Relaxed surfaces of Ga8As7P (F-43m)

Miller indices refer to the conventional cell with roughly a = 11.4 Å. A slab's termination, or an adsorbate's site, needn't be the most stable one. Unless it was free, the lattice is the bulk crystal's, which may come from another functional.

A (110) slab (21 As, 24 Ga and 3 P atoms), relaxed in r2SCAN with the first 24 atoms held:
48
Lattice="7.9749 0 0 0 11.2783 0 0 0 23.9452" pbc="T T F"
As 2.003 2.628 5.527
As 5.972 2.628 5.527
As 2.019 8.351 5.529
As 5.956 8.351 5.529
Ga 0 3.804 6.211
Ga 3.987 3.838 6.183
Ga 0 9.498 6.186
Ga 3.987 9.563 6.247
Ga 2.035 1.422 7.69
Ga 5.94 1.422 7.69
As 3.987 5.673 7.749
Ga 1.994 7.103 7.667
Ga 5.981 7.103 7.667
As 0 0.038 7.763
P 3.987 0.042 7.789
As 0 5.67 7.756
As 1.993 2.82 9.743
As 5.982 2.82 9.743
Ga 3.987 4.228 9.746
As 1.995 8.459 9.745
As 5.98 8.459 9.745
Ga 0 9.867 9.742
Ga 3.987 9.894 9.707
Ga 0 4.255 9.781
Ga 1.997 1.401 11.726
Ga 5.978 1.401 11.726
P 0 5.629 11.744
Ga 1.955 7.01 11.72
Ga 6.019 7.01 11.72
As 3.987 11.254 11.747
As 3.987 5.62 11.768
As 0 11.256 11.771
As 1.987 2.85 13.72
As 5.988 2.85 13.72
As 1.988 8.457 13.727
As 5.987 8.457 13.727
Ga 0 4.298 13.756
Ga 3.987 4.256 13.835
Ga 0 9.885 13.837
Ga 3.987 9.88 13.809
Ga 2.012 0.997 15.273
Ga 5.963 0.997 15.273
Ga 1.997 6.644 15.318
Ga 5.977 6.644 15.318
P 3.987 11.149 15.812
As 0 5.445 15.951
As 3.987 5.457 16.001
As 0 11.11 15.985

A (110) slab (21 As, 24 Ga and 3 P atoms), relaxed in r2SCAN with the first 24 atoms held:
48
Lattice="7.9749 0 0 0 11.2783 0 0 0 23.9452" pbc="T T F"
As 0 5.459 5.499
As 3.987 5.472 5.463
As 0 11.12 5.477
P 3.987 11.165 5.634
Ga 1.995 6.663 6.128
Ga 5.98 6.663 6.128
Ga 2.013 1.013 6.173
Ga 5.962 1.013 6.173
Ga 3.987 4.281 7.636
Ga 0 9.911 7.636
Ga 3.987 9.905 7.645
As 1.988 2.867 7.723
As 5.987 2.867 7.723
Ga 0 4.313 7.694
As 1.989 8.479 7.716
As 5.986 8.479 7.716
As 0 0 9.707
Ga 1.996 1.411 9.707
Ga 5.979 1.411 9.707
P 0 5.639 9.707
As 3.987 5.641 9.707
Ga 1.957 7.023 9.707
Ga 6.018 7.023 9.707
As 3.987 11.277 9.707
Ga 0 4.258 11.643
As 1.989 2.808 11.722
As 5.986 2.808 11.722
Ga 3.987 4.221 11.688
As 1.995 8.429 11.731
As 5.98 8.429 11.731
Ga 0 9.847 11.686
Ga 3.987 9.875 11.705
P 3.987 0.019 13.639
As 0 0.016 13.673
As 0 5.646 13.694
As 3.987 5.648 13.705
Ga 2.036 1.396 13.765
Ga 5.939 1.396 13.765
Ga 1.994 7.075 13.809
Ga 5.981 7.075 13.809
Ga 0 3.775 15.236
Ga 3.987 9.548 15.191
Ga 3.987 3.807 15.266
Ga 0 9.482 15.258
As 2.003 2.602 15.927
As 5.972 2.602 15.927
As 2.02 8.345 15.931
As 5.955 8.345 15.931

A (110) slab with CO added as an adsorbate (21 As, 1 C, 24 Ga, 1 O and 3 P atoms), relaxed in r2SCAN with the first 24 atoms held:
50
Lattice="7.9749 0 0 0 11.2783 0 0 0 23.9452" pbc="T T F"
As 0 5.459 5.499
As 3.987 5.472 5.463
As 0 11.12 5.477
P 3.987 11.165 5.634
Ga 1.995 6.663 6.128
Ga 5.98 6.663 6.128
Ga 2.013 1.013 6.173
Ga 5.962 1.013 6.173
Ga 3.987 4.281 7.636
Ga 0 9.911 7.636
Ga 3.987 9.905 7.645
As 1.988 2.867 7.723
As 5.987 2.867 7.723
Ga 0 4.313 7.694
As 1.989 8.479 7.716
As 5.986 8.479 7.716
As 0 0 9.707
Ga 1.996 1.411 9.707
Ga 5.979 1.411 9.707
P 0 5.639 9.707
As 3.987 5.641 9.707
Ga 1.957 7.023 9.707
Ga 6.018 7.023 9.707
As 3.987 11.277 9.707
Ga 0 4.263 11.647
As 1.989 2.814 11.718
As 5.986 2.814 11.719
Ga 3.988 4.226 11.691
As 1.995 8.428 11.732
As 5.981 8.428 11.733
Ga 0 9.846 11.687
Ga 3.988 9.873 11.703
P 3.988 0.012 13.615
As 0.001 0.014 13.678
Ga 2.043 1.39 13.747
Ga 5.933 1.39 13.747
As 0.001 5.649 13.701
As 3.988 5.658 13.708
Ga 1.994 7.087 13.819
Ga 5.982 7.087 13.819
Ga 0.001 3.767 15.229
Ga 3.988 3.813 15.26
Ga 0 9.487 15.277
Ga 3.988 9.684 15.323
As 2.009 2.594 15.915
As 5.967 2.594 15.915
As 2.019 8.348 15.936
As 5.957 8.347 15.937
C 3.993 10.895 17.147
O 3.999 11.196 18.233

A (110) slab with CO added as an adsorbate (21 As, 1 C, 24 Ga, 1 O and 3 P atoms), relaxed in r2SCAN with the first 24 atoms held:
50
Lattice="7.9749 0 0 0 11.2783 0 0 0 23.9452" pbc="T T F"
As 2.003 2.628 5.527
As 5.972 2.628 5.527
As 2.019 8.351 5.529
As 5.956 8.351 5.529
Ga 0 3.804 6.211
Ga 3.987 3.838 6.183
Ga 0 9.498 6.186
Ga 3.987 9.563 6.247
Ga 2.035 1.422 7.69
Ga 5.94 1.422 7.69
As 3.987 5.673 7.749
Ga 1.994 7.103 7.667
Ga 5.981 7.103 7.667
As 0 0.038 7.763
P 3.987 0.042 7.789
As 0 5.67 7.756
As 1.993 2.82 9.743
As 5.982 2.82 9.743
Ga 3.987 4.228 9.746
As 1.995 8.459 9.745
As 5.98 8.459 9.745
Ga 0 9.867 9.742
Ga 3.987 9.894 9.707
Ga 0 4.255 9.781
Ga 1.997 1.396 11.718
Ga 5.978 1.4 11.727
P 0 5.634 11.742
Ga 1.956 7.017 11.723
Ga 6.021 7.016 11.723
As 3.989 11.252 11.75
As 3.989 5.627 11.765
As 7.973 11.255 11.773
As 1.987 2.843 13.688
As 5.988 2.849 13.726
Ga 0.006 4.293 13.743
As 1.989 8.469 13.732
As 5.987 8.459 13.734
Ga 3.98 4.251 13.82
Ga 3.991 9.893 13.823
Ga 7.974 9.898 13.849
Ga 5.966 1.001 15.291
Ga 5.978 6.636 15.313
Ga 1.998 6.651 15.314
Ga 2.028 1.123 15.399
P 3.995 11.155 15.824
As 0.006 5.44 15.943
As 3.983 5.451 15.991
As 0.004 11.12 15.99
C 2.088 2.315 17.255
O 2.084 2.68 18.32
